Relaxed structures: P4/mmm CoPt(100) on Fm-3m Na2Te(110)

4 cells of CoPt(100) on 1 of Na2Te(110), with [010] along [1-10]; the film is strained by −2.7% and −4.4% in the plane and +3.9% along its normal. The learned potential PET-MAD placed the film on the substrate, for up to three pairs of terminations. DFT then relaxed up to 6 Å on each side of the interface, with the rest of the substrate held and the rest of the film rigid, and the same atoms of each slab alone.

The interface (20 Co, 16 Na, 20 Pt and 8 Te atoms), relaxed in r2SCAN+rVV10:
64
Lattice="5.1078 0 0 0 7.2235 0 0 0 46.08" pbc="T T F"
Te 2.564 3.611 6.812
Na 0.009 1.986 6.875
Na 0.009 5.235 6.879
Te 5.107 0.002 9.252
Na 2.555 1.823 9.32
Na 2.553 5.4 9.317
Na 0 1.806 11.861
Te 2.554 3.612 11.861
Na 0 5.418 11.861
Te 0 0 14.414
Na 2.554 1.806 14.414
Na 2.554 5.418 14.414
Na 0 1.806 16.968
Te 2.554 3.612 16.968
Na 0 5.418 16.968
Te 0 0 19.522
Na 2.554 1.806 19.522
Na 2.554 5.418 19.522
Na 0 1.888 22.004
Te 2.554 3.613 22.041
Na 0 5.34 22.006
Te 0.006 0.001 24.465
Na 2.559 1.906 24.705
Na 2.558 5.314 24.709
Pt 1.279 3.607 26.833
Pt 3.848 3.607 26.831
Pt 1.282 7.22 26.817
Pt 3.842 7.219 26.817
Co 2.564 1.811 28.143
Co 2.563 5.403 28.142
Co 0.009 1.827 28.181
Co 0.009 5.387 28.179
Pt 1.289 7.218 29.535
Pt 3.837 7.218 29.535
Pt 1.285 3.607 29.59
Pt 3.841 3.607 29.589
Co 0.009 1.788 30.921
Co 2.562 1.793 30.941
Co 0.009 5.425 30.922
Co 2.562 5.42 30.941
Pt 1.285 3.607 32.262
Pt 3.839 3.607 32.262
Pt 1.285 7.219 32.262
Pt 3.839 7.219 32.262
Co 0.008 1.801 33.65
Co 2.562 1.801 33.65
Co 0.008 5.413 33.65
Co 2.562 5.413 33.65
Pt 1.285 3.607 35.038
Pt 3.839 3.607 35.038
Pt 1.285 7.219 35.038
Pt 3.839 7.219 35.038
Co 0.008 1.801 36.426
Co 2.562 1.801 36.426
Co 0.008 5.413 36.426
Co 2.562 5.413 36.426
Pt 1.285 3.607 37.814
Pt 3.839 3.607 37.814
Pt 1.285 7.219 37.814
Pt 3.839 7.219 37.814
Co 0.008 1.801 39.202
Co 2.562 1.801 39.202
Co 0.008 5.413 39.202
Co 2.562 5.413 39.202

The slab of Fm-3m Na2Te(110) alone (16 Na and 8 Te atoms), relaxed in r2SCAN+rVV10:
24
Lattice="5.1078 0 0 0 7.2235 0 0 0 32" pbc="T T F"
Te 2.564 3.611 7.127
Na 0.009 1.986 7.189
Na 0.009 5.235 7.194
Te 5.107 0.002 9.567
Na 2.555 1.823 9.634
Na 2.553 5.4 9.631
Na 0 1.806 12.175
Te 2.554 3.612 12.175
Na 0 5.418 12.175
Te 0 0 14.729
Na 2.554 1.806 14.729
Na 2.554 5.418 14.729
Na 0 1.806 17.283
Te 2.554 3.612 17.283
Na 0 5.418 17.283
Te 0 0 19.837
Na 2.554 1.806 19.837
Na 2.554 5.418 19.837
Na 5.107 1.792 22.398
Te 2.553 3.613 22.433
Na 5.107 5.435 22.399
Na 2.553 5.589 24.833
Te 5.107 0.005 24.925
Na 2.553 1.651 24.852

The strained slab of P4/mmm CoPt(100) alone (20 Co and 20 Pt atoms), relaxed in r2SCAN+rVV10:
40
Lattice="5.1078 0 0 0 7.2235 0 0 0 25.6" pbc="T T F"
Pt 1.287 3.607 6.694
Pt 3.841 3.607 6.694
Pt 1.287 7.22 6.694
Pt 3.841 7.22 6.694
Co 0.01 1.802 7.996
Co 2.564 1.802 7.996
Co 0.009 5.413 7.995
Co 2.563 5.413 7.995
Pt 1.287 3.608 9.409
Pt 3.841 3.608 9.409
Pt 1.287 7.219 9.409
Pt 3.841 7.219 9.409
Co 0.013 1.802 10.788
Co 2.567 1.802 10.788
Co 0.008 5.413 10.789
Co 2.562 5.413 10.789
Pt 1.287 3.607 12.106
Pt 3.841 3.607 12.106
Pt 1.287 7.219 12.106
Pt 3.841 7.219 12.106
Co 0.01 1.802 13.494
Co 2.564 1.802 13.494
Co 0.01 5.413 13.494
Co 2.564 5.413 13.494
Pt 1.287 3.607 14.882
Pt 3.841 3.607 14.882
Pt 1.287 7.219 14.882
Pt 3.841 7.219 14.882
Co 0.01 1.802 16.27
Co 2.564 1.802 16.27
Co 0.01 5.413 16.27
Co 2.564 5.413 16.27
Pt 1.287 3.607 17.658
Pt 3.841 3.607 17.658
Pt 1.287 7.219 17.658
Pt 3.841 7.219 17.658
Co 0.01 1.802 19.046
Co 2.564 1.802 19.046
Co 0.01 5.413 19.046
Co 2.564 5.413 19.046

The interface (20 Co, 16 Na, 20 Pt and 8 Te atoms), relaxed in r2SCAN+rVV10:
64
Lattice="5.1078 0 0 0 7.2235 0 0 0 46.08" pbc="T T F"
Te 2.564 3.611 6.905
Na 0.009 1.986 6.967
Na 0.009 5.235 6.972
Te 5.107 0.002 9.345
Na 2.555 1.823 9.412
Na 2.553 5.4 9.409
Na 0 1.806 11.953
Te 2.554 3.612 11.953
Na 0 5.418 11.953
Te 0 0 14.507
Na 2.554 1.806 14.507
Na 2.554 5.418 14.507
Na 0 1.806 17.061
Te 2.554 3.612 17.061
Na 0 5.418 17.061
Te 0 0 19.615
Na 2.554 1.806 19.615
Na 2.554 5.418 19.615
Na 5.095 1.885 22.057
Te 2.542 3.612 22.114
Na 5.096 5.34 22.058
Te 5.088 0.002 24.436
Na 2.537 1.862 24.687
Na 2.537 5.355 24.687
Co 1.214 7.213 26.774
Co 3.827 7.212 26.771
Co 1.161 3.603 26.943
Co 3.73 3.603 26.956
Pt 2.483 1.745 28.006
Pt 2.483 5.457 28.014
Pt 5.032 1.79 28.118
Pt 5.031 5.415 28.115
Co 1.239 3.604 29.505
Co 3.753 3.603 29.512
Co 1.219 7.215 29.484
Co 3.772 7.215 29.496
Pt 2.512 1.788 30.84
Pt 2.512 5.419 30.841
Pt 5.069 1.798 30.864
Pt 5.069 5.408 30.864
Co 1.241 3.603 32.186
Co 3.795 3.603 32.186
Co 1.241 7.215 32.186
Co 3.795 7.215 32.186
Pt 2.518 1.797 33.574
Pt 5.071 1.797 33.574
Pt 2.518 5.409 33.574
Pt 5.071 5.409 33.574
Co 1.241 3.603 34.962
Co 3.795 3.603 34.962
Co 1.241 7.215 34.962
Co 3.795 7.215 34.962
Pt 2.518 1.797 36.35
Pt 5.071 1.797 36.35
Pt 2.518 5.409 36.35
Pt 5.071 5.409 36.35
Co 1.241 3.603 37.738
Co 3.795 3.603 37.738
Co 1.241 7.215 37.738
Co 3.795 7.215 37.738
Pt 2.518 1.797 39.127
Pt 5.071 1.797 39.127
Pt 2.518 5.409 39.127
Pt 5.071 5.409 39.127

The strained slab of P4/mmm CoPt(100) alone (20 Co and 20 Pt atoms), relaxed in r2SCAN+rVV10:
40
Lattice="5.1078 0 0 0 7.2235 0 0 0 25.6" pbc="T T F"
Co 1.223 3.602 6.827
Co 3.777 3.602 6.827
Co 1.223 7.214 6.827
Co 3.777 7.214 6.827
Pt 2.511 1.796 7.982
Pt 5.065 1.796 7.982
Pt 2.511 5.408 7.982
Pt 5.065 5.408 7.982
Co 1.227 3.602 9.421
Co 3.781 3.602 9.421
Co 1.227 7.214 9.421
Co 3.781 7.214 9.421
Pt 2.502 1.796 10.779
Pt 5.056 1.796 10.779
Pt 2.502 5.408 10.779
Pt 5.056 5.408 10.779
Co 1.221 3.602 12.106
Co 3.775 3.602 12.106
Co 1.221 7.214 12.106
Co 3.775 7.214 12.106
Pt 2.498 1.796 13.494
Pt 5.052 1.796 13.494
Pt 2.498 5.408 13.494
Pt 5.052 5.408 13.494
Co 1.221 3.602 14.882
Co 3.775 3.602 14.882
Co 1.221 7.214 14.882
Co 3.775 7.214 14.882
Pt 2.498 1.796 16.27
Pt 5.052 1.796 16.27
Pt 2.498 5.408 16.27
Pt 5.052 5.408 16.27
Co 1.221 3.602 17.658
Co 3.775 3.602 17.658
Co 1.221 7.214 17.658
Co 3.775 7.214 17.658
Pt 2.498 1.796 19.046
Pt 5.052 1.796 19.046
Pt 2.498 5.408 19.046
Pt 5.052 5.408 19.046
